Relaxed surfaces of RhCoTlO4 (Pmmn)

Miller indices refer to the conventional cell with roughly a = 5.7 Å, b = 12.9 Å, c = 5.2 Å. A slab's termination, or an adsorbate's site, needn't be the most stable one. Unless it was free, the lattice is the bulk crystal's, which may come from another functional.

A (010) slab (4 Co, 16 O, 4 Rh and 4 Tl atoms, net moment 0.1 μB), relaxed in RPBE with the first 19 atoms held:
28
Lattice="5.2536 0 0 0 5.8908 0 0 0 27.7891" pbc="T T F"
Tl 1.136 4.418 6.34
O 4.262 1.473 8.34
O 1.807 2.957 8.319
O 4.293 4.418 8.267
O 1.807 5.879 8.319
Rh 0 0 9.297
Co 2.622 1.473 9.318
Rh 0 2.945 9.297
Co 2.632 4.418 9.277
O 0.981 1.473 10.317
O 3.44 2.95 10.265
O 0.994 4.418 10.29
O 3.44 5.886 10.265
Tl 4.697 1.473 12.645
Tl 2.428 4.418 12.645
O 0.981 1.473 14.972
O 3.44 2.95 15.024
O 0.994 4.418 14.999
O 3.44 5.886 15.024
Co 2.619 1.473 15.938
Rh 5.251 0.009 16.001
Rh 5.251 2.936 16.001
Co 2.643 4.418 16.017
O 1.817 0.023 16.959
O 4.239 1.473 17.004
O 1.817 2.922 16.959
O 4.29 4.418 16.968
Tl 2.538 1.473 18.982

A (010) slab with O added as an adsorbate (4 Co, 17 O, 4 Rh and 4 Tl atoms, net moment 1 μB), relaxed in RPBE with the first 19 atoms held:
29
Lattice="5.2536 0 0 0 5.8908 0 0 0 27.7891" pbc="T T F"
Tl 2.553 1.473 6.3
O 1.813 0.018 8.322
O 4.253 1.473 8.287
O 1.813 2.928 8.322
O 4.28 4.418 8.322
Rh 0 0 9.297
Co 2.622 1.473 9.318
Rh 0 2.945 9.297
Co 2.632 4.418 9.277
O 0.981 1.473 10.317
O 3.44 2.95 10.265
O 0.994 4.418 10.29
O 3.44 5.886 10.265
Tl 4.697 1.473 12.645
Tl 2.428 4.418 12.645
O 0.981 1.473 14.972
O 3.44 2.95 15.024
O 0.994 4.418 14.999
O 3.44 5.886 15.024
Co 2.639 1.473 15.999
Rh 0.019 2.96 15.991
Co 2.6 4.418 15.995
Rh 0.019 5.876 15.991
O 4.31 1.473 16.889
O 1.812 2.952 16.959
O 1.812 5.884 16.959
O 4.247 4.418 17.061
O 4.27 4.418 18.466
Tl 1.726 4.418 19.307

A (010) slab (4 Co, 16 O, 4 Rh and 4 Tl atoms), relaxed in RPBE with the first 19 atoms held:
28
Lattice="5.2536 0 0 0 5.8908 0 0 0 27.7891" pbc="T T F"
Tl 2.553 1.473 6.3
O 1.813 0.018 8.322
O 4.253 1.473 8.287
O 1.813 2.928 8.322
O 4.28 4.418 8.322
Rh 0 0 9.297
Co 2.622 1.473 9.318
Rh 0 2.945 9.297
Co 2.632 4.418 9.277
O 0.981 1.473 10.317
O 3.44 2.95 10.265
O 0.994 4.418 10.29
O 3.44 5.886 10.265
Tl 4.697 1.473 12.645
Tl 2.428 4.418 12.645
O 0.981 1.473 14.972
O 3.44 2.95 15.024
O 0.994 4.418 14.999
O 3.44 5.886 15.024
Rh 5.253 0.002 16.002
Co 2.635 1.473 15.992
Rh 5.253 2.944 16.002
Co 2.627 4.418 15.965
O 4.267 1.473 16.964
O 1.819 2.954 16.962
O 4.263 4.418 17.01
O 1.819 5.882 16.962
Tl 2.6 4.418 18.983

A (010) slab with Cl added as an adsorbate (1 Cl, 4 Co, 16 O, 4 Rh and 4 Tl atoms, net moment 1.1 μB), relaxed in RPBE with the first 19 atoms held:
29
Lattice="5.2536 0 0 0 5.8908 0 0 0 27.7891" pbc="T T F"
Tl 2.553 1.473 6.3
O 1.813 0.018 8.322
O 4.253 1.473 8.287
O 1.813 2.928 8.322
O 4.28 4.418 8.322
Rh 0 0 9.297
Co 2.622 1.473 9.318
Rh 0 2.945 9.297
Co 2.632 4.418 9.277
O 0.981 1.473 10.317
O 3.44 2.95 10.265
O 0.994 4.418 10.29
O 3.44 5.886 10.265
Tl 4.697 1.473 12.645
Tl 2.428 4.418 12.645
O 0.981 1.473 14.972
O 3.44 2.95 15.024
O 0.994 4.418 14.999
O 3.44 5.886 15.024
Rh 0.009 0.035 16.006
Co 2.625 1.467 15.981
Rh 0 2.91 16.007
Co 2.637 4.425 16.009
O 1.816 0.017 16.915
O 1.82 2.931 16.926
O 4.318 4.416 16.899
O 4.236 1.476 16.993
Tl 2.521 2.639 19.649
Cl 5.157 2.761 20.765

A (010) slab with Cl added as an adsorbate (1 Cl, 4 Co, 16 O, 4 Rh and 4 Tl atoms, net moment 1.1 μB), relaxed in RPBE with the first 19 atoms held:
29
Lattice="5.2536 0 0 0 5.8908 0 0 0 27.7891" pbc="T T F"
Tl 1.136 4.418 6.34
O 4.262 1.473 8.34
O 1.807 2.957 8.319
O 4.293 4.418 8.267
O 1.807 5.879 8.319
Rh 0 0 9.297
Co 2.622 1.473 9.318
Rh 0 2.945 9.297
Co 2.632 4.418 9.277
O 0.981 1.473 10.317
O 3.44 2.95 10.265
O 0.994 4.418 10.29
O 3.44 5.886 10.265
Tl 4.697 1.473 12.645
Tl 2.428 4.418 12.645
O 0.981 1.473 14.972
O 3.44 2.95 15.024
O 0.994 4.418 14.999
O 3.44 5.886 15.024
Rh 0 0.035 16.007
Co 2.625 1.478 15.981
Rh 0.009 2.912 16.007
Co 2.638 4.412 16.007
O 1.822 0.014 16.924
O 1.816 2.929 16.915
O 4.317 4.422 16.902
O 4.235 1.468 16.995
Tl 2.64 0.239 19.627
Cl 0.024 0.223 20.752

A (010) slab with Cl added as an adsorbate (1 Cl, 4 Co, 16 O, 4 Rh and 4 Tl atoms, net moment 1 μB), relaxed in RPBE with the first 19 atoms held:
29
Lattice="5.2536 0 0 0 5.8908 0 0 0 27.7891" pbc="T T F"
Tl 2.553 1.473 6.3
O 1.813 0.018 8.322
O 4.253 1.473 8.287
O 1.813 2.928 8.322
O 4.28 4.418 8.322
Rh 0 0 9.297
Co 2.622 1.473 9.318
Rh 0 2.945 9.297
Co 2.632 4.418 9.277
O 0.981 1.473 10.317
O 3.44 2.95 10.265
O 0.994 4.418 10.29
O 3.44 5.886 10.265
Tl 4.697 1.473 12.645
Tl 2.428 4.418 12.645
O 0.981 1.473 14.972
O 3.44 2.95 15.024
O 0.994 4.418 14.999
O 3.44 5.886 15.024
Rh 0.004 0.037 16.005
Co 2.625 1.475 15.986
Rh 0.007 2.908 16.008
Co 2.636 4.416 16.012
O 1.814 0.019 16.937
O 1.814 2.928 16.892
O 4.327 4.42 16.891
O 4.241 1.468 17.001
Tl 2.427 0.439 19.823
Cl 2.41 3.471 20.486

A (010) slab (4 Co, 16 O, 4 Rh and 4 Tl atoms), relaxed in RPBE with the first 19 atoms held:
28
Lattice="5.2536 0 0 0 5.8908 0 0 0 27.7891" pbc="T T F"
Tl 1.136 4.418 6.34
O 4.262 1.473 8.34
O 1.807 2.957 8.319
O 4.293 4.418 8.267
O 1.807 5.879 8.319
Rh 0 0 9.297
Co 2.622 1.473 9.318
Rh 0 2.945 9.297
Co 2.632 4.418 9.277
O 0.981 1.473 10.317
O 3.44 2.95 10.265
O 0.994 4.418 10.29
O 3.44 5.886 10.265
Tl 4.697 1.473 12.645
Tl 2.428 4.418 12.645
O 0.981 1.473 14.972
O 3.44 2.95 15.024
O 0.994 4.418 14.999
O 3.44 5.886 15.024
Rh 5.251 0.005 15.984
Co 2.621 1.483 15.969
Rh 0.009 2.94 16.009
Co 2.63 4.408 15.997
O 1.816 2.936 16.923
O 1.822 0.007 16.957
O 4.247 1.457 17.004
O 4.27 4.434 17.012
Tl 3.334 0.007 18.982
